Relaxed structures: bilayer YSe3

The layers stand free in vacuum.

One layer alone (6 Se and 2 Y atoms), relaxed in r2SCAN+rVV10:
8
Lattice="3.898 0 0 0 3.8985 0 0 0 37.8" pbc="T T F"
Se 1.949 0.975 20.667
Se 0 2.924 20.668
Y 1.949 2.924 23.04
Se 0 0.975 23.895
Se 1.949 2.924 26.063
Y 0 0.975 26.917
Se 1.949 0.975 29.291
Se 0 2.924 29.291
